Relaxed structures from a DFT study of Rh(CH2CHCH2)(CO)2 adsorbed on Si-terminated MnP-type RhSi(011) (axes b < a < c)

They can include metastable forms and reference structures, such as a clean host or a free molecule. Learned potentials proposed many of the starting structures, and made any amorphous part.

A slab (C5H5O2Rh49Si48), relaxed in rev-vdW-DF2 with the first 48 atoms held:
109
Lattice="13.2151 0 0 -5.5688 11.9845 0 0 0 25" pbc="T T F"
Si 12.645 1.027 6
Si 5.431 1.414 6
Si 7.949 4.023 6
Si 0.735 4.41 6
Si 3.253 7.019 6
Si 9.255 7.406 6
Si -1.443 10.016 6
Si 4.559 10.403 6
Rh 10.353 0.718 6.726
Rh 1.421 2.201 6.726
Rh 5.657 3.714 6.726
Rh 9.94 5.197 6.726
Rh 0.961 6.71 6.726
Rh 5.244 8.194 6.726
Rh -3.735 9.707 6.726
Rh 0.548 11.19 6.726
Rh 3.475 0.243 6.992
Rh 7.711 1.756 6.992
Rh -1.221 3.239 6.992
Rh 3.015 4.752 6.992
Rh 7.298 6.235 6.992
Rh -1.681 7.748 6.992
Rh 2.602 9.231 6.992
Rh 6.838 10.744 6.992
Si 3.701 2.543 7.718
Si 9.702 2.93 7.718
Si -0.995 5.539 7.718
Si 5.006 5.926 7.718
Si 7.524 8.535 7.718
Si 0.31 8.922 7.718
Si 2.828 11.531 7.718
Si -4.386 11.918 7.718
Si 0.161 2.173 8.795
Si 6.162 2.559 8.795
Si 8.68 5.169 8.795
Si 1.466 5.556 8.795
Si 3.984 8.165 8.795
Si -3.23 8.552 8.795
Si -0.712 11.161 8.795
Si 5.289 11.548 8.795
Rh 6.848 0.35 9.521
Rh 11.084 1.863 9.521
Rh 2.152 3.346 9.521
Rh 6.388 4.859 9.521
Rh -2.544 6.343 9.521
Rh 1.692 7.856 9.521
Rh 5.975 9.339 9.521
Rh -3.004 10.852 9.521
Rh 8.441 2.914 9.749
Rh -0.468 4.388 9.732
Rh 3.747 5.922 9.723
Rh 8.045 7.388 9.74
Rh 3.351 10.379 9.72
Rh 7.569 11.91 9.729
Rh 4.236 1.412 9.763
Rh -0.943 8.923 9.751
Si 9.128 0.698 10.483
Si 1.944 1.086 10.501
Si 4.419 3.717 10.463
Si 10.462 4.075 10.48
Si -0.261 6.693 10.478
Si 5.754 7.078 10.482
Si 8.251 9.7 10.477
Si 1.079 10.058 10.478
Si 5.587 0.394 11.59
Si 7.022 3.812 11.627
Si 11.689 0.786 11.667
Si 0.968 3.403 11.725
Si 9.431 6.452 11.668
Si 2.312 6.762 11.663
Si 4.732 9.454 11.66
Si -2.411 9.771 11.662
Rh 7.657 1.558 12.246
Rh 3.035 4.543 12.226
Rh 3.309 0.148 12.291
Rh -1.379 3.146 12.264
Rh 7.128 6.153 12.283
Rh -1.682 7.55 12.255
Rh 2.432 9.138 12.261
Rh 6.826 10.564 12.252
Rh 0.701 1.143 12.465
Rh 9.236 4.149 12.493
Rh 0.33 5.605 12.49
Rh 4.535 7.173 12.496
Rh 8.827 8.626 12.497
Rh -0.196 10.122 12.463
Rh 4.109 11.618 12.498
Rh 5.031 2.561 12.558
Si 5.199 4.969 12.992
Si -1.976 5.324 13.029
Si 6.526 8.34 13.048
Si -4.161 10.936 13.05
Si 9.922 1.932 13.052
Si 0.547 7.918 13.056
Si 1.83 11.273 13.136
Si 2.725 2.315 13.335
Rh 5.756 0.548 14.35
C 5.913 2.553 14.421
O 6.316 3.357 15.193
C 2.623 2.205 15.271
H -2.323 11.417 15.299
H 1.66 1.714 15.484
C 6.915 0.103 15.742
H 2.585 3.229 15.671
C 3.947 0.076 15.829
C 3.747 1.443 15.884
H 4.411 2.015 16.538
H -1.027 11.579 16.605
O 2.061 11.913 16.634

A slab (C5H5O2Rh49Si48), relaxed in rev-vdW-DF2 with the first 48 atoms held:
109
Lattice="13.2151 0 0 -5.5688 11.9845 0 0 0 25" pbc="T T F"
Si 12.645 1.027 6
Si 5.431 1.414 6
Si 7.949 4.023 6
Si 0.735 4.41 6
Si 3.253 7.019 6
Si 9.255 7.406 6
Si -1.443 10.016 6
Si 4.559 10.403 6
Rh 10.353 0.718 6.726
Rh 1.421 2.201 6.726
Rh 5.657 3.714 6.726
Rh 9.94 5.197 6.726
Rh 0.961 6.71 6.726
Rh 5.244 8.194 6.726
Rh -3.735 9.707 6.726
Rh 0.548 11.19 6.726
Rh 3.475 0.243 6.992
Rh 7.711 1.756 6.992
Rh -1.221 3.239 6.992
Rh 3.015 4.752 6.992
Rh 7.298 6.235 6.992
Rh -1.681 7.748 6.992
Rh 2.602 9.231 6.992
Rh 6.838 10.744 6.992
Si 3.701 2.543 7.718
Si 9.702 2.93 7.718
Si -0.995 5.539 7.718
Si 5.006 5.926 7.718
Si 7.524 8.535 7.718
Si 0.31 8.922 7.718
Si 2.828 11.531 7.718
Si -4.386 11.918 7.718
Si 0.161 2.173 8.795
Si 6.162 2.559 8.795
Si 8.68 5.169 8.795
Si 1.466 5.556 8.795
Si 3.984 8.165 8.795
Si -3.23 8.552 8.795
Si -0.712 11.161 8.795
Si 5.289 11.548 8.795
Rh 6.848 0.35 9.521
Rh 11.084 1.863 9.521
Rh 2.152 3.346 9.521
Rh 6.388 4.859 9.521
Rh -2.544 6.343 9.521
Rh 1.692 7.856 9.521
Rh 5.975 9.339 9.521
Rh -3.004 10.852 9.521
Rh 4.22 1.394 9.72
Rh 8.447 2.92 9.73
Rh 3.745 5.913 9.744
Rh 8.042 7.386 9.735
Rh -0.951 8.914 9.73
Rh 3.352 10.385 9.739
Rh -0.477 4.384 9.823
Rh 7.588 11.941 9.772
Si 9.126 0.709 10.464
Si 1.947 1.098 10.5
Si 4.415 3.709 10.485
Si 10.441 4.065 10.507
Si -0.265 6.709 10.474
Si 5.755 7.073 10.486
Si 8.253 9.699 10.481
Si 1.06 10.069 10.471
Si 5.599 0.443 11.63
Si 11.688 0.805 11.646
Si 0.944 3.422 11.61
Si 9.42 6.451 11.643
Si 2.33 6.773 11.647
Si 7.018 3.803 11.662
Si 4.747 9.444 11.664
Si -2.405 9.77 11.654
Rh 3.296 0.149 12.204
Rh 7.685 1.573 12.231
Rh -1.684 7.557 12.243
Rh 2.997 4.56 12.275
Rh 7.137 6.15 12.274
Rh 2.438 9.153 12.266
Rh 6.835 10.562 12.258
Rh 5.018 2.609 12.438
Rh 0.692 1.145 12.521
Rh 9.258 4.152 12.533
Rh 4.546 7.16 12.501
Rh 8.836 8.623 12.499
Rh -0.172 10.159 12.482
Rh 4.126 11.624 12.487
Rh -1.333 3.1 12.588
Rh 0.322 5.619 12.62
Si 9.859 1.922 13.033
Si 5.215 4.919 13.049
Si 0.529 7.976 12.986
Si 1.821 11.33 13.035
Si -2.041 5.401 13.091
Si 6.535 8.335 13.055
Si -4.143 10.932 13.079
Si 2.913 2.156 13.478
Rh 0.979 3.457 14.132
C -0.807 2.556 14.498
C 0.986 5.419 14.585
C 3.408 2.028 15.334
O 11.852 2.009 15.388
H 4.48 2.175 15.518
O 1.246 6.128 15.493
H 3.092 1.051 15.731
C 2.547 3.154 15.815
H 3.009 4.141 15.901
C 1.268 2.957 16.317
H 0.903 1.945 16.493
H 0.753 3.756 16.85

A slab (C5H5O2Rh49Si48), relaxed in rev-vdW-DF2 with the first 48 atoms held:
109
Lattice="13.2151 0 0 -5.5688 11.9845 0 0 0 25" pbc="T T F"
Si 12.645 1.027 6
Si 5.431 1.414 6
Si 7.949 4.023 6
Si 0.735 4.41 6
Si 3.253 7.019 6
Si 9.255 7.406 6
Si -1.443 10.016 6
Si 4.559 10.403 6
Rh 10.353 0.718 6.726
Rh 1.421 2.201 6.726
Rh 5.657 3.714 6.726
Rh 9.94 5.197 6.726
Rh 0.961 6.71 6.726
Rh 5.244 8.194 6.726
Rh -3.735 9.707 6.726
Rh 0.548 11.19 6.726
Rh 3.475 0.243 6.992
Rh 7.711 1.756 6.992
Rh -1.221 3.239 6.992
Rh 3.015 4.752 6.992
Rh 7.298 6.235 6.992
Rh -1.681 7.748 6.992
Rh 2.602 9.231 6.992
Rh 6.838 10.744 6.992
Si 3.701 2.543 7.718
Si 9.702 2.93 7.718
Si -0.995 5.539 7.718
Si 5.006 5.926 7.718
Si 7.524 8.535 7.718
Si 0.31 8.922 7.718
Si 2.828 11.531 7.718
Si -4.386 11.918 7.718
Si 0.161 2.173 8.795
Si 6.162 2.559 8.795
Si 8.68 5.169 8.795
Si 1.466 5.556 8.795
Si 3.984 8.165 8.795
Si -3.23 8.552 8.795
Si -0.712 11.161 8.795
Si 5.289 11.548 8.795
Rh 6.848 0.35 9.521
Rh 11.084 1.863 9.521
Rh 2.152 3.346 9.521
Rh 6.388 4.859 9.521
Rh -2.544 6.343 9.521
Rh 1.692 7.856 9.521
Rh 5.975 9.339 9.521
Rh -3.004 10.852 9.521
Rh 8.442 2.92 9.743
Rh -0.472 4.391 9.73
Rh 3.742 5.921 9.736
Rh -0.95 8.915 9.732
Rh 3.35 10.385 9.726
Rh 7.568 11.91 9.72
Rh 4.205 1.381 9.777
Rh 8.066 7.426 9.796
Si 9.127 0.705 10.483
Si 1.918 1.075 10.49
Si 4.416 3.716 10.473
Si 10.456 4.066 10.475
Si -0.243 6.7 10.49
Si 5.746 7.07 10.492
Si 8.24 9.735 10.484
Si 1.062 10.068 10.459
Si 5.642 0.471 11.614
Si 11.715 0.767 11.648
Si 9.41 6.372 11.639
Si -2.448 9.717 11.551
Si 0.921 3.445 11.662
Si 6.998 3.776 11.67
Si 2.237 6.809 11.736
Si 4.717 9.431 11.656
Rh -1.374 3.135 12.245
Rh -1.704 7.513 12.208
Rh 2.405 9.156 12.226
Rh 7.712 1.562 12.276
Rh 2.995 4.572 12.27
Rh 7.1 6.121 12.293
Rh 6.849 10.535 12.261
Rh 3.367 0.049 12.45
Rh 0.739 1.125 12.507
Rh 4.987 2.612 12.465
Rh 9.235 4.132 12.498
Rh 0.307 5.613 12.492
Rh 4.502 7.148 12.499
Rh -0.184 10.16 12.515
Rh 4.15 11.609 12.494
Rh 8.815 8.472 12.552
Si 9.95 1.918 13.048
Si 5.215 4.923 13.043
Si 1.854 11.301 13.04
Si 2.692 2.337 13.059
Si -1.972 5.297 13.052
Si 6.485 8.321 13.067
Si 0.486 7.96 13.333
Si -4.329 10.971 13.361
Rh -2.459 9.713 14.061
C -1.205 11.343 14.203
C 9.414 8.17 14.471
O -0.672 11.962 15.064
C 0.366 8.082 15.27
O 9.148 7.509 15.408
H -1.653 7.299 15.57
H 0.971 8.944 15.589
H 0.787 7.16 15.705
C -1.063 8.215 15.66
C -1.674 9.312 16.234
H -1.086 10.181 16.526
H -2.644 9.189 16.717

A slab (C5H5O2Rh49Si48), relaxed in rev-vdW-DF2 with the first 48 atoms held:
109
Lattice="13.2151 0 0 -5.5688 11.9845 0 0 0 25" pbc="T T F"
Si 12.645 1.027 6
Si 5.431 1.414 6
Si 7.949 4.023 6
Si 0.735 4.41 6
Si 3.253 7.019 6
Si 9.255 7.406 6
Si -1.443 10.016 6
Si 4.559 10.403 6
Rh 10.353 0.718 6.726
Rh 1.421 2.201 6.726
Rh 5.657 3.714 6.726
Rh 9.94 5.197 6.726
Rh 0.961 6.71 6.726
Rh 5.244 8.194 6.726
Rh -3.735 9.707 6.726
Rh 0.548 11.19 6.726
Rh 3.475 0.243 6.992
Rh 7.711 1.756 6.992
Rh -1.221 3.239 6.992
Rh 3.015 4.752 6.992
Rh 7.298 6.235 6.992
Rh -1.681 7.748 6.992
Rh 2.602 9.231 6.992
Rh 6.838 10.744 6.992
Si 3.701 2.543 7.718
Si 9.702 2.93 7.718
Si -0.995 5.539 7.718
Si 5.006 5.926 7.718
Si 7.524 8.535 7.718
Si 0.31 8.922 7.718
Si 2.828 11.531 7.718
Si -4.386 11.918 7.718
Si 0.161 2.173 8.795
Si 6.162 2.559 8.795
Si 8.68 5.169 8.795
Si 1.466 5.556 8.795
Si 3.984 8.165 8.795
Si -3.23 8.552 8.795
Si -0.712 11.161 8.795
Si 5.289 11.548 8.795
Rh 6.848 0.35 9.521
Rh 11.084 1.863 9.521
Rh 2.152 3.346 9.521
Rh 6.388 4.859 9.521
Rh -2.544 6.343 9.521
Rh 1.692 7.856 9.521
Rh 5.975 9.339 9.521
Rh -3.004 10.852 9.521
Rh 4.228 1.396 9.722
Rh 8.44 2.919 9.725
Rh -0.471 4.381 9.718
Rh 3.744 5.917 9.733
Rh 8.052 7.388 9.734
Rh -0.955 8.913 9.716
Rh 3.351 10.383 9.737
Rh 7.595 11.943 9.793
Si -0.279 6.7 10.45
Si 9.112 0.706 10.47
Si 1.96 1.092 10.48
Si 4.427 3.707 10.48
Si 10.443 4.103 10.48
Si 5.762 7.07 10.483
Si 8.255 9.689 10.493
Si 1.05 10.066 10.478
Si 11.649 0.737 11.629
Si 0.951 3.419 11.631
Si 5.582 0.438 11.655
Si 6.998 3.784 11.666
Si 9.491 6.406 11.744
Si 2.318 6.788 11.662
Si 4.737 9.437 11.668
Si -2.398 9.766 11.662
Rh 3.261 0.177 12.245
Rh 7.686 1.559 12.236
Rh -1.406 3.124 12.197
Rh 3.001 4.567 12.24
Rh -1.673 7.552 12.214
Rh 7.144 6.143 12.263
Rh 2.427 9.148 12.261
Rh 6.832 10.535 12.274
Rh 0.317 5.609 12.448
Rh 5.013 2.618 12.467
Rh 9.222 4.141 12.471
Rh 4.541 7.143 12.496
Rh 8.847 8.611 12.508
Rh -0.179 10.146 12.492
Rh 4.122 11.615 12.494
Rh 0.593 1.138 12.579
Si 9.89 1.948 13.027
Si 0.517 7.915 13.032
Si 6.537 8.312 13.043
Si 1.81 11.321 13.043
Si 5.222 4.925 13.057
Si -4.154 10.919 13.085
Si 2.799 2.303 13.27
Si -1.937 5.282 13.313
Rh 0.691 3.402 14.201
C -0.301 1.702 14.445
C 2.317 2.668 15.137
O 12.282 1.114 15.245
C -1.895 5.157 15.234
H 0.77 5.978 15.311
H 10.405 4.636 15.552
H -1.935 6.18 15.646
C 0.612 4.987 15.743
C -0.671 4.438 15.759
O 2.693 2.569 16.253
H -0.864 3.607 16.443
H 1.348 4.674 16.483

A slab (C5H5O2Rh49Si48), relaxed in rev-vdW-DF2 with the first 48 atoms held:
109
Lattice="13.2151 0 0 -5.5688 11.9845 0 0 0 25" pbc="T T F"
Si 12.645 1.027 6
Si 5.431 1.414 6
Si 7.949 4.023 6
Si 0.735 4.41 6
Si 3.253 7.019 6
Si 9.255 7.406 6
Si -1.443 10.016 6
Si 4.559 10.403 6
Rh 10.353 0.718 6.726
Rh 1.421 2.201 6.726
Rh 5.657 3.714 6.726
Rh 9.94 5.197 6.726
Rh 0.961 6.71 6.726
Rh 5.244 8.194 6.726
Rh -3.735 9.707 6.726
Rh 0.548 11.19 6.726
Rh 3.475 0.243 6.992
Rh 7.711 1.756 6.992
Rh -1.221 3.239 6.992
Rh 3.015 4.752 6.992
Rh 7.298 6.235 6.992
Rh -1.681 7.748 6.992
Rh 2.602 9.231 6.992
Rh 6.838 10.744 6.992
Si 3.701 2.543 7.718
Si 9.702 2.93 7.718
Si -0.995 5.539 7.718
Si 5.006 5.926 7.718
Si 7.524 8.535 7.718
Si 0.31 8.922 7.718
Si 2.828 11.531 7.718
Si -4.386 11.918 7.718
Si 0.161 2.173 8.795
Si 6.162 2.559 8.795
Si 8.68 5.169 8.795
Si 1.466 5.556 8.795
Si 3.984 8.165 8.795
Si -3.23 8.552 8.795
Si -0.712 11.161 8.795
Si 5.289 11.548 8.795
Rh 6.848 0.35 9.521
Rh 11.084 1.863 9.521
Rh 2.152 3.346 9.521
Rh 6.388 4.859 9.521
Rh -2.544 6.343 9.521
Rh 1.692 7.856 9.521
Rh 5.975 9.339 9.521
Rh -3.004 10.852 9.521
Rh 4.226 1.393 9.71
Rh 8.441 2.925 9.726
Rh 3.748 5.916 9.739
Rh 8.048 7.393 9.732
Rh -0.953 8.917 9.735
Rh -0.473 4.393 9.75
Rh 3.367 10.41 9.772
Rh 7.554 11.879 9.766
Si 9.118 0.738 10.471
Si 1.933 1.076 10.456
Si 4.429 3.695 10.479
Si 10.45 4.081 10.493
Si -0.277 6.711 10.483
Si 5.761 7.064 10.46
Si 8.263 9.691 10.517
Si 1.053 10.072 10.481
Si 11.712 0.809 11.587
Si 4.742 9.394 11.623
Si 5.623 0.45 11.658
Si 0.927 3.462 11.67
Si 7.014 3.752 11.664
Si 9.443 6.452 11.67
Si 2.31 6.775 11.665
Si -2.433 9.811 11.724
Rh 3.313 0.174 12.195
Rh 7.146 6.114 12.235
Rh 7.735 1.552 12.263
Rh -1.365 3.142 12.28
Rh 3.017 4.56 12.263
Rh -1.698 7.581 12.271
Rh 2.436 9.14 12.258
Rh 0.701 1.145 12.474
Rh 5.019 2.618 12.495
Rh 9.239 4.142 12.501
Rh 0.312 5.638 12.494
Rh 4.55 7.132 12.487
Rh 8.823 8.64 12.513
Rh -0.165 10.155 12.496
Rh 6.777 10.598 12.471
Rh 4.165 11.57 12.456
Si 2.71 2.306 13.028
Si 5.248 4.912 13.046
Si -1.986 5.328 13.049
Si 0.537 7.941 13.038
Si 6.565 8.247 13.013
Si 9.935 1.945 13.129
Si 1.849 11.319 13.061
Si -4.121 10.968 13.336
Rh 11.641 0.727 14.345
C 5.946 10.69 14.339
O 5.593 9.901 15.158
H 0.931 1.9 15.282
C -4.022 11.104 15.27
H -3.062 11.612 15.455
H -3.97 10.095 15.702
C 10.466 1.024 15.771
C 0.218 1.257 15.8
C -5.148 11.875 15.869
H 7.403 11.309 16.529
H -0.388 1.744 16.564
O 9.766 1.168 16.677
